Relaxed crystal structures

Eu2Pt2O7 (Fd-3m), relaxed in r2SCAN+rVV10:
{"group": "Fd-3m", "origin": 2, "cell": {"a": 10.27}, "sites": [["Eu", "16c", 0, 0, 0], ["Pt", "16d", 0.5, 0.5, 0.5], ["O", "8a", 0.125, 0.125, 0.125], ["O", "48f", 0.4134, 0.125, 0.125]]}

Zn2V2O7 (C2/m), relaxed in r2SCAN+rVV10:
{"group": "C2/m", "cell": {"a": 6.485, "b": 8.427, "c": 4.964, "beta": 104.53}, "sites": [["Zn", "4h", 0, 0.3138, 0.5], ["V", "4i", 0.2392, 0, 0.8997], ["O", "2a", 0, 0, 0], ["O", "4i", 0.4238, 0, 0.2237], ["O", "8j", 0.2247, 0.1682, 0.7094]]}

Ni2V2O7 (P-31m), relaxed in r2SCAN+rVV10:
{"group": "P-31m", "cell": {"a": 4.907, "c": 7.044}, "sites": [["Ni", "2c", "1/3", "2/3", 0], ["V", "2e", 0, 0, 0.2496], ["O", "6k", 0.3248, 0, 0.163], ["O", "1b", 0, 0, 0.5]]}

Zn2V2O7 (P-31m), relaxed in r2SCAN+rVV10:
{"group": "P-31m", "cell": {"a": 5.003, "c": 7.089}, "sites": [["Zn", "2c", "1/3", "2/3", 0], ["V", "2e", 0, 0, 0.2514], ["O", "6k", 0.3174, 0, 0.166], ["O", "1b", 0, 0, 0.5]]}

Ni2P2O7 (P-31m), relaxed in r2SCAN+rVV10:
{"group": "P-31m", "cell": {"a": 4.795, "c": 6.38}, "sites": [["Ni", "2c", "1/3", "2/3", 0], ["P", "2e", 0, 0, 0.2549], ["O", "6k", 0.3063, 0, 0.1871], ["O", "1b", 0, 0, 0.5]]}

Rb2U2O7 (P21/m), relaxed in r2SCAN+rVV10:
{"group": "P2_1/m", "cell": {"a": 6.947, "b": 7.924, "c": 7.326, "beta": 108.96}, "sites": [["Rb", "2a", 0, 0, 0], ["Rb", "2e", 0.4644, 0.25, 0.0037], ["U", "2d", 0.5, 0, 0.5], ["U", "2e", 0.9603, 0.25, 0.4879], ["O", "2e", 0.0468, 0.25, 0.7539], ["O", "2e", 0.6128, 0.25, 0.4561], ["O", "2e", 0.8751, 0.25, 0.2217], ["O", "4f", 0.1818, 0.0484, 0.4872], ["O", "4f", 0.4103, 0.528, 0.2318]]}

K2U2O7 (P21/m), relaxed in r2SCAN+rVV10:
{"group": "P2_1/m", "cell": {"a": 6.929, "b": 7.902, "c": 6.96, "beta": 109.93}, "sites": [["K", "2a", 0, 0, 0], ["K", "2e", 0.4695, 0.25, 0.0038], ["U", "2d", 0.5, 0, 0.5], ["U", "2e", 0.9611, 0.25, 0.4891], ["O", "2e", 0.0561, 0.25, 0.7713], ["O", "2e", 0.6132, 0.25, 0.4558], ["O", "2e", 0.8714, 0.25, 0.2079], ["O", "4f", 0.1811, 0.0476, 0.4858], ["O", "4f", 0.405, 0.5249, 0.2157]]}

Ni2Cr2O7 (P-31m), relaxed in r2SCAN+rVV10:
{"group": "P-31m", "cell": {"a": 4.86, "c": 6.969}, "sites": [["Ni", "2c", "1/3", "2/3", 0], ["Cr", "2e", 0, 0, 0.2521], ["O", "6k", 0.3254, 0, 0.1638], ["O", "1b", 0, 0, 0.5]]}

Al2Ge2O7 (P-31m), relaxed in r2SCAN+rVV10:
{"group": "P-31m", "cell": {"a": 4.803, "c": 6.882}, "sites": [["Ge", "2c", "1/3", "2/3", 0], ["Al", "2e", 0, 0, 0.2581], ["O", "6k", 0.3469, 0, 0.1507], ["O", "1b", 0, 0, 0.5]]}
